Relaxed surfaces of Lu2RuSn2 (Pbam)

Miller indices refer to the conventional cell with roughly a = 6.7 Å, b = 7.5 Å, c = 4.5 Å. A slab's termination, or an adsorbate's site, needn't be the most stable one. Unless it was free, the lattice is the bulk crystal's, which may come from another functional.

A (110) slab (12 Lu, 6 Ru and 12 Sn atoms), relaxed in r2SCAN:
30
Lattice="4.5047 0 0 0 10.048 0 0 0 29.9702" pbc="T T F"
Sn 2.252 1.358 7.997
Lu 0 9.2 8.48
Sn 2.252 6.839 8.705
Lu 0 3.285 9.147
Ru 2.252 9.406 9.982
Ru 2.252 4.566 10.118
Lu 0 6.364 10.75
Sn 2.252 1.977 10.962
Lu 0 0.032 11.895
Sn 2.252 8.159 12.377
Sn 2.252 5.314 12.674
Lu 0 3.381 13.116
Sn 2.252 1.421 13.877
Lu 0 7.225 14.27
Ru 2.252 3.935 14.985
Ru 2.252 8.959 14.985
Lu 0 0.644 15.701
Sn 2.252 6.449 16.094
Lu 0 4.489 16.854
Sn 2.252 2.555 17.297
Sn 2.252 9.758 17.593
Lu 0 7.837 18.075
Sn 2.252 5.893 19.008
Lu 0 1.506 19.22
Ru 2.252 3.304 19.852
Ru 2.252 8.512 19.988
Lu 0 4.585 20.823
Sn 2.252 1.031 21.265
Lu 0 8.718 21.49
Sn 2.252 6.512 21.974

A (221) slab (20 Lu, 10 Ru and 20 Sn atoms), relaxed in r2SCAN:
50
Lattice="10.048 0 0 4.4794 10.3012 0 0 0 25.8663" pbc="T T F"
Sn 3.138 0.22 7.558
Lu 8.135 7.662 8.332
Sn 6.348 4.921 8.429
Lu 10.911 2.207 8.513
Sn 9.239 4.764 8.586
Ru 9.93 9.876 8.718
Ru 5.265 9.874 8.764
Sn 12.611 9.418 8.935
Lu 6.7 1.905 9.031
Lu 4.514 7.098 9.313
Sn 3.163 4.186 9.438
Lu 11.161 6.371 10.192
Lu 3.694 1.215 10.371
Ru 5.565 3.579 10.792
Ru 10.625 3.582 10.773
Sn 6.482 8.762 10.822
Sn 9.307 8.629 10.954
Lu 7.351 5.842 11.243
Lu 9.977 0.515 11.295
Sn 8.092 2.902 11.595
Sn 13.078 8.022 11.883
Lu 3.711 5.059 12.315
Lu 6.657 -0.001 12.56
Sn 1.884 2.287 12.799
Ru 5.569 7.428 12.933
Ru 10.593 7.428 12.933
Sn 4.774 2.268 13.068
Lu 10.049 4.556 13.306
Lu 7.426 9.797 13.551
Sn 8.107 6.834 13.984
Sn 8.614 1.653 14.271
Lu 6.729 4.04 14.572
Lu 13.834 9.014 14.623
Sn 11.878 6.227 14.913
Sn 4.655 6.094 15.044
Ru 1.092 0.976 15.074
Ru 6.081 0.973 15.093
Lu 2.963 3.34 15.496
Lu 10.025 8.485 15.674
Sn 3.495 0.369 16.428
Lu 6.624 7.758 16.553
Lu 10.006 2.65 16.835
Sn 8.575 5.438 16.931
Ru 5.873 4.982 17.102
Ru 11.255 4.98 17.148
Sn 11.947 10.092 17.281
Lu 5.795 2.348 17.353
Sn 4.79 9.935 17.437
Lu 13.05 7.194 17.534
Sn 3.52 4.335 18.308

A (201) slab (16 Lu, 8 Ru and 16 Sn atoms), relaxed in r2SCAN:
40
Lattice="7.4802 0 0 0 11.2329 0 0 0 24.7014" pbc="T T F"
Sn 1.367 3.786 7.467
Sn 2.373 9.402 7.467
Ru 3.755 3.433 8.536
Ru 7.465 9.049 8.536
Lu 0.64 0.409 8.568
Lu 4.542 0.553 8.585
Lu 3.1 6.025 8.568
Lu 6.679 6.17 8.585
Sn 6.404 2.978 8.767
Sn 4.817 8.594 8.767
Sn 2.514 1.931 10.344
Sn 1.226 7.547 10.344
Ru 7.38 1.49 11.011
Lu 4.649 4.081 11.04
Lu 0.786 4.233 10.996
Ru 3.84 7.107 11.011
Lu 6.572 9.698 11.04
Lu 2.954 9.85 10.996
Sn 4.839 0.876 11.764
Sn 6.381 6.493 11.764
Sn 2.641 5.562 12.937
Sn 1.099 11.178 12.937
Lu 6.694 2.205 13.705
Lu 2.831 2.357 13.661
Ru 0.1 4.948 13.69
Lu 4.526 7.822 13.705
Lu 0.909 7.973 13.661
Ru 3.64 10.564 13.69
Sn 4.966 4.508 14.358
Sn 6.254 10.124 14.358
Sn 1.076 3.46 15.935
Sn 2.664 9.077 15.935
Lu 0.802 0.269 16.117
Lu 4.38 0.413 16.133
Lu 2.938 5.885 16.117
Lu 6.84 6.029 16.133
Ru 3.725 3.006 16.165
Ru 0.015 8.622 16.165
Sn 6.113 2.652 17.234
Sn 5.107 8.269 17.234

A (121) slab (16 Lu, 8 Ru and 16 Sn atoms), relaxed in r2SCAN with the first 18 atoms held:
40
Lattice="8.0809 0 0 -3.0587 10.5783 0 0 0 24.9716" pbc="T T F"
Lu 1.631 1.245 10.628
Sn -0.536 7.088 10.577
Ru 1.529 5.29 10.74
Lu 4.213 6.5 10.662
Lu -1.154 4.08 10.818
Sn 3.595 3.492 10.904
Lu 1.428 9.335 10.852
Sn 6.38 1.159 11.216
Ru -1.256 9.257 12.062
Sn 2.249 6.776 12.909
Sn 5.034 4.443 13.221
Lu 1.702 3.856 13.306
Lu 4.142 9.179 13.273
Ru 7.099 2.645 13.385
Sn 1.084 0.848 13.548
Lu 4.416 1.435 13.463
Lu -1.083 6.691 13.497
Sn 0.81 9.093 13.86
Sn 2.252 1.365 7.473
Sn 1.792 9.701 7.768
Lu 4.099 3.729 8.042
Sn 5.94 6.194 8.086
Lu 7.069 1.11 8.286
Ru 3.965 8.077 8.289
Lu -1.262 9.079 8.273
Lu 1.638 6.715 8.387
Sn 0.783 3.759 8.497
Ru 4.375 1.367 9.353
Sn 4.749 9.432 10.358
Ru 4.377 6.688 14.676
Sn -0.384 4.177 15.537
Lu 6.992 1.225 15.745
Lu -1.375 9.381 15.844
Lu 1.682 6.529 15.89
Ru 1.562 10.571 15.854
Lu 4.243 4.299 16.108
Sn 2.546 1.681 16.167
Sn 3.632 8.841 16.34
Sn -1.665 6.516 16.659
Ru 1.808 4.051 16.954

A (111) slab (16 Lu, 8 Ru and 16 Sn atoms), relaxed in r2SCAN with the first 15 atoms held:
40
Lattice="8.0809 0 0 2.5111 8.363 0 0 0 28.1712" pbc="T T F"
Lu 6.998 3.874 11.965
Sn 5.034 1.654 12.414
Lu 1.702 1.124 12.68
Ru 7.099 0 13.137
Ru 4.314 4.182 13.137
Lu 6.927 7.24 13.594
Sn 3.595 6.71 13.861
Lu 1.631 4.49 14.31
Sn 7.819 2.096 14.725
Sn 6.38 4.595 14.895
Lu 4.487 2.201 15.31
Sn 5.034 8.345 15.759
Lu 9.783 7.814 16.025
Ru 1.803 2.51 16.482
Ru 7.099 6.691 16.482
Lu 6.977 7.484 7.831
Sn 4.7 5.447 7.942
Sn 3.306 8.007 8.2
Lu 9.625 5.344 8.796
Sn 7.38 3.237 8.884
Lu 4.352 2.894 9.527
Ru 1.431 1.716 9.828
Ru 6.873 5.876 9.77
Lu 6.987 0.582 10.288
Sn 3.529 0.086 10.449
Lu 4.133 6.16 10.989
Sn 2.224 3.766 11.414
Sn 8.898 6.283 11.573
Lu 4.319 5.507 16.997
Sn 9.217 5.1 17.233
Lu 7.154 2.814 17.608
Sn 5.361 0.34 18.229
Sn 3.884 2.782 18.288
Lu 1.864 0.457 18.596
Lu 6.932 6.004 19.16
Ru 7.614 1.032 19.595
Sn 2.477 6.596 19.58
Ru 4.608 4.899 19.659
Lu 1.429 3.547 19.891
Sn 6.479 3.259 20.608

A (121) slab (32 Lu, 16 Ru and 32 Sn atoms), relaxed in r2SCAN with the first 38 atoms held:
80
Lattice="11.0116 0 0 4.4892 15.5259 0 0 0 25.8183" pbc="T T F"
Sn 4.891 2.043 11.111
Sn 7.135 9.806 11.111
Sn 1.876 0.016 11.423
Sn 4.121 7.779 11.423
Lu 2.237 3.38 11.509
Lu 8.918 7.32 11.475
Lu 4.482 11.142 11.509
Lu 11.162 15.083 11.475
Ru 1.82 6.294 11.587
Ru 4.065 14.057 11.587
Lu 10.17 1.445 11.665
Lu 5.734 5.267 11.699
Lu 12.415 9.208 11.665
Lu 7.979 13.03 11.699
Sn 10.531 4.809 11.75
Sn 12.776 12.572 11.75
Sn 7.517 2.781 12.062
Sn 9.761 10.544 12.062
Ru 4.16 0.104 12.909
Ru 6.405 7.867 12.909
Sn 3.048 5.19 13.756
Sn 5.292 12.953 13.756
Lu 4.83 2.704 14.119
Sn 11.045 3.162 14.068
Lu 7.075 10.467 14.119
Sn 13.29 10.925 14.068
Ru 8.744 1.678 14.231
Lu 11.406 6.526 14.153
Ru 10.989 9.441 14.231
Lu 13.651 14.289 14.153
Lu 1.647 0.651 14.344
Lu 8.327 4.592 14.31
Lu 3.892 8.414 14.344
Lu 10.572 12.355 14.31
Sn 6.444 0.193 14.395
Sn 8.688 7.956 14.395
Sn 5.674 5.928 14.707
Sn 7.918 13.691 14.707
Ru 10.012 1.62 8.025
Sn 8.891 6.724 8.336
Sn 11.146 14.41 8.274
Sn 5.908 4.704 8.631
Sn 8.216 12.55 8.596
Sn 1.476 1.678 8.801
Lu 10.426 4.041 8.858
Sn 3.719 9.502 8.933
Lu 12.86 11.935 8.897
Lu 4.014 0.086 9.098
Lu 7.593 2.178 9.086
Ru 3.683 3.182 9.115
Lu 6.225 7.81 9.114
Lu 9.543 9.901 9.124
Ru 6.015 10.961 9.11
Lu 3.115 5.799 9.241
Lu 5.43 13.573 9.206
Sn 11.54 7.42 9.373
Sn 13.779 15.067 9.428
Ru 10.528 12.414 10.191
Ru 8.179 4.794 10.3
Ru 2.386 3.177 15.519
Ru 4.526 11.083 15.627
Sn 10.036 0.551 16.445
Sn 12.286 8.43 16.391
Lu 7.45 2.172 16.577
Lu 9.624 9.924 16.612
Lu 4.34 0.161 16.704
Ru 6.882 4.789 16.703
Lu 2.972 5.793 16.732
Lu 6.551 7.885 16.721
Ru 9.039 12.536 16.709
Lu 5.51 13.596 16.694
Lu 13.205 11.562 16.922
Sn 11.335 13.996 16.886
Lu 11.15 3.93 16.96
Sn 9.089 6.293 17.017
Sn 4.656 3.267 17.187
Sn 6.838 10.947 17.222
Sn 1.674 1.247 17.483
Sn 3.907 9.087 17.545
Ru 11.564 6.352 17.793

A (010) slab (8 Lu, 4 Ru and 8 Sn atoms), relaxed in r2SCAN:
20
Lattice="4.5047 0 0 0 6.7089 0 0 0 28.7716" pbc="T T F"
Sn 2.252 4.534 7.361
Lu 0 1.386 7.969
Ru 2.252 0.002 8.931
Lu 0 4.986 9.498
Sn 2.252 2.636 9.793
Sn 2.252 5.793 11.403
Lu 0 1.626 11.606
Ru 2.252 3.335 12.533
Lu 0 5.031 13.323
Sn 2.252 0.861 13.641
Sn 2.252 4.216 15.13
Lu 0 1.677 15.449
Ru 2.252 6.689 16.239
Lu 0 4.98 17.165
Sn 2.252 2.438 17.368
Sn 2.252 5.99 18.979
Lu 0 1.632 19.274
Ru 2.252 3.356 19.841
Lu 0 4.741 20.803
Sn 2.252 1.18 21.41

A (001) slab (12 Lu, 6 Ru and 12 Sn atoms), relaxed in r2SCAN with the first 10 atoms held:
30
Lattice="6.7089 0 0 0 7.4802 0 0 0 26.5018" pbc="T T F"
Lu 4.989 0.8 12.125
Lu 1.634 2.94 12.125
Lu 5.075 4.54 12.125
Lu 1.72 6.68 12.125
Ru 0 0 14.377
Sn 2.488 1.156 14.377
Sn 5.842 2.584 14.377
Ru 3.354 3.74 14.377
Sn 0.867 4.896 14.377
Sn 4.221 6.325 14.377
Lu 5.023 0.817 7.586
Lu 1.668 2.923 7.586
Lu 5.04 4.557 7.586
Lu 1.686 6.663 7.586
Ru 0 0 9.641
Ru 3.354 3.74 9.641
Sn 2.489 1.148 9.872
Sn 5.843 2.593 9.872
Sn 0.866 4.888 9.872
Sn 4.22 6.333 9.872
Lu 5.043 0.783 16.701
Lu 1.688 2.957 16.701
Lu 5.021 4.523 16.701
Lu 1.666 6.698 16.701
Ru 0 0 18.69
Ru 3.354 3.74 18.69
Sn 2.457 1.179 19.09
Sn 5.812 2.562 19.09
Sn 0.897 4.919 19.09
Sn 4.252 6.302 19.09

A (001) slab (12 Lu, 6 Ru and 12 Sn atoms), relaxed in r2SCAN:
30
Lattice="6.7089 0 0 0 7.4802 0 0 0 28.7541" pbc="T T F"
Lu 3.357 3.736 8.029
Lu 6.707 7.476 8.029
Sn 2.429 1.154 9.712
Sn 5.788 2.583 9.713
Sn 0.926 4.894 9.712
Sn 4.275 6.324 9.713
Ru 3.356 3.738 10.387
Ru 6.708 7.478 10.387
Lu 4.803 0.945 12.131
Lu 1.452 2.797 12.134
Lu 5.261 4.685 12.131
Lu 1.903 6.537 12.134
Ru 0 0 14.377
Sn 2.461 1.141 14.378
Sn 5.815 2.599 14.376
Ru 3.354 3.74 14.377
Sn 0.894 4.881 14.378
Sn 4.248 6.339 14.376
Lu 4.806 0.943 16.62
Lu 1.448 2.795 16.623
Lu 5.257 4.683 16.62
Lu 1.906 6.536 16.623
Ru 0.001 0.003 18.367
Ru 3.353 3.743 18.367
Sn 2.433 1.157 19.041
Sn 5.783 2.586 19.042
Sn 0.921 4.897 19.041
Sn 4.28 6.326 19.042
Lu 0.002 0.004 20.726
Lu 3.352 3.744 20.726

A (301) slab (24 Lu, 12 Ru and 24 Sn atoms), relaxed in r2SCAN:
60
Lattice="7.4802 0 0 0 15.0878 0 0 0 27.8091" pbc="T T F"
Sn 1.511 0.685 7.587
Lu 3.565 3.204 8.522
Sn 2.371 10.407 8.502
Sn 6.401 0.293 8.849
Ru 3.748 0.588 8.803
Lu 4.504 12.956 9.243
Lu 0.599 12.73 9.308
Sn 1.113 5.121 9.352
Ru 7.476 10.157 9.638
Lu 2.975 7.363 9.944
Sn 4.821 9.83 9.884
Lu 6.537 7.347 10.186
Ru 3.617 4.704 10.566
Lu 0.84 2 10.655
Sn 2.465 14.576 10.825
Sn 6.266 4.236 10.902
Lu 4.727 1.566 11.187
Ru 7.329 14.284 11.379
Sn 1.18 8.944 11.694
Lu 2.944 11.295 11.926
Lu 6.56 11.161 12.003
Ru 3.831 8.64 12.333
Sn 4.84 13.632 12.295
Sn 2.554 3.345 12.634
Lu 0.8 5.768 12.77
Lu 4.571 5.738 12.902
Ru 7.379 3.12 13.295
Sn 6.35 8.177 13.298
Sn 1.083 12.991 13.53
Lu 6.713 0.365 13.799
Lu 2.973 0.247 14.01
Sn 4.823 2.709 14.279
Sn 2.61 7.523 14.511
Ru 3.638 12.579 14.515
Lu 0.831 9.961 14.907
Lu 4.54 9.931 15.039
Sn 6.294 12.354 15.175
Sn 1.1 2.068 15.514
Ru 0.09 7.06 15.476
Lu 2.82 4.538 15.806
Lu 6.684 4.404 15.883
Sn 4.92 6.756 16.115
Ru 3.589 1.415 16.43
Lu 0.987 14.133 16.622
Sn 2.526 11.463 16.907
Sn 6.205 1.124 16.984
Ru 7.358 10.996 17.243
Lu 4.58 13.7 17.154
Lu 2.797 8.352 17.623
Sn 1.081 5.869 17.925
Lu 6.715 8.336 17.865
Ru 3.736 5.542 18.171
Lu 4.339 2.969 18.501
Sn 4.854 10.578 18.457
Lu 0.764 2.744 18.566
Ru 0.008 0.024 19.006
Sn 2.661 0.319 18.96
Sn 6.112 5.292 19.308
Lu 7.305 12.495 19.287
Sn 5.251 15.014 20.222

A (031) slab (40 Lu, 20 Ru and 40 Sn atoms), relaxed in r2SCAN:
100
Lattice="13.4178 0 0 0 15.4462 0 0 0 26.1476" pbc="T T F"
Sn 5.534 2.798 7.495
Sn 12.193 2.649 7.551
Lu 1.412 10.553 8.227
Lu 8.331 10.576 8.253
Sn 3.147 13.955 8.426
Ru 0.649 13.116 8.468
Sn 9.513 13.774 8.529
Lu 5.125 5.843 8.619
Sn 10.987 8.833 8.639
Lu 11.867 5.827 8.652
Sn 4.363 8.863 8.661
Ru 3.523 3.73 8.951
Ru 10.227 3.72 8.972
Lu 2.016 1.3 9.117
Lu 8.802 1.3 9.11
Lu 11.864 11.739 9.309
Sn 0.892 4.214 9.378
Sn 7.597 4.245 9.388
Sn 12.359 14.909 9.399
Lu 4.954 11.688 9.575
Sn 5.879 14.691 9.614
Ru 13.372 9.301 9.96
Ru 6.707 9.527 9.977
Lu 1.62 7.09 10.132
Lu 8.3 7.161 10.122
Lu 5.25 2.183 10.478
Lu 11.991 2.293 10.568
Sn 2.551 9.909 10.924
Ru 10.096 15.205 10.913
Ru 3.412 15.285 10.914
Sn 9.298 9.926 10.955
Lu 1.566 12.885 10.958
Sn 4.164 4.936 11.193
Sn 10.822 4.965 11.211
Lu 8.308 12.818 11.2
Lu 11.695 7.863 11.589
Lu 4.953 7.883 11.651
Sn 0.807 0.33 11.822
Sn 7.561 0.352 11.865
Ru 6.667 5.565 11.946
Ru 13.369 5.511 11.95
Sn 12.521 10.736 12.082
Lu 1.673 3.224 12.213
Lu 8.34 3.28 12.233
Sn 5.83 10.723 12.249
Lu 5.061 13.706 12.537
Lu 11.769 13.685 12.49
Sn 2.373 6.125 13.02
Sn 9.08 6.192 13.023
Sn 4.336 1.12 13.128
Sn 11.046 1.053 13.124
Ru 3.354 11.346 13.074
Ru 10.063 11.346 13.074
Lu 1.648 8.985 13.61
Lu 8.358 9.007 13.657
Lu 5.036 4.021 13.934
Lu 11.786 3.965 13.914
Sn 0.879 11.969 13.899
Sn 7.606 11.955 14.066
Ru 0.042 1.68 14.201
Ru 6.758 1.734 14.198
Sn 5.902 6.915 14.326
Sn 12.566 6.893 14.282
Lu 1.756 14.808 14.497
Lu 8.432 14.828 14.559
Sn 9.305 2.28 14.936
Lu 11.819 9.873 14.948
Sn 2.545 2.309 14.955
Ru 3.297 7.406 15.234
Ru 10.031 7.486 15.234
Lu 5.143 9.806 15.19
Sn 4.158 12.782 15.224
Sn 10.829 12.765 15.193
Lu 8.136 4.952 15.579
Lu 1.459 5.062 15.669
Lu 11.827 0.084 16.026
Lu 5.089 0.155 16.016
Ru 0.002 13.165 16.171
Ru 6.755 13.39 16.187
Sn 0.83 8 16.533
Lu 1.755 11.003 16.572
Sn 7.768 7.782 16.749
Sn 5.817 3.031 16.769
Sn 12.53 3 16.76
Lu 8.263 10.952 16.839
Lu 4.692 5.945 17.03
Lu 11.325 5.945 17.038
Ru 3.186 3.515 17.196
Ru 9.9 3.525 17.175
Lu 1.584 1.402 17.529
Lu 8.26 1.418 17.496
Sn 2.346 13.828 17.487
Sn 9.14 13.858 17.508
Sn 10.614 8.917 17.619
Sn 3.562 8.736 17.722
Ru 6.06 9.575 17.68
Lu 5.297 12.139 17.92
Lu 11.796 12.115 17.894
Sn 7.934 4.596 18.597
Sn 1.175 4.447 18.653

A (131) slab (20 Lu, 10 Ru and 20 Sn atoms), relaxed in r2SCAN with the first 19 atoms held:
50
Lattice="8.0809 0 0 -0.5475 13.4845 0 0 0 25.8052" pbc="T T F"
Lu 4.142 2.28 11.058
Sn 0.81 2.081 11.618
Sn 6.106 4.429 11.769
Lu 1.357 5.022 11.801
Ru 4.04 6.224 11.961
Ru 3.767 12.966 11.961
Lu 6.724 7.426 12.122
Sn 1.975 8.019 12.154
Sn 7.271 10.368 12.305
Lu 3.939 10.169 12.865
Lu 1.083 12.652 13.133
Sn 5.832 12.454 13.692
Sn 3.595 1.318 13.844
Lu 6.927 1.911 13.875
Ru 1.529 3.113 14.036
Ru 1.256 9.855 14.036
Lu 4.213 4.315 14.197
Sn 7.545 4.908 14.228
Sn 4.76 7.256 14.38
Sn 2.743 10.528 7.484
Sn 7.363 0.597 7.791
Sn 4.776 2.956 7.982
Lu 6.749 10.881 7.977
Ru 0.905 12.432 8.085
Lu 3.707 13.44 8.131
Lu 1.407 2.587 8.725
Lu 6.509 5.276 9.03
Sn 3.299 5.084 9.481
Sn 0.436 7.593 9.524
Lu 3.911 8.098 9.663
Ru 6.864 2.626 9.809
Ru 6.47 9.279 10.045
Sn 4.389 11.079 10.022
Lu 1.229 10.5 10.128
Sn 1.704 13.471 10.317
Lu 6.459 13.235 10.739
Lu 1.432 7.161 14.957
Lu 6.737 9.481 15.339
Lu 3.629 12.34 15.677
Ru 7.134 0.046 15.926
Sn 3.315 9.343 15.935
Ru 6.905 6.752 15.977
Sn 0.565 11.753 16.043
Lu 1.461 1.36 16.08
Sn 2.042 4.38 16.514
Sn 5.056 1.595 16.603
Lu 6.826 4.128 17.011
Lu 4.445 6.469 17.246
Ru 4.356 3.861 17.663
Sn 0.521 6.867 17.957
